Relaxed crystal structures

URhIn4Ga (P4/mmm), relaxed in r2SCAN:
{"group": "P4/mmm", "cell": {"a": 4.547, "c": 7.513}, "sites": [["U", "1a", 0, 0, 0], ["Rh", "1b", 0, 0, 0.5], ["Ga", "1c", 0.5, 0.5, 0], ["In", "4i", 0, 0.5, 0.3001]]}
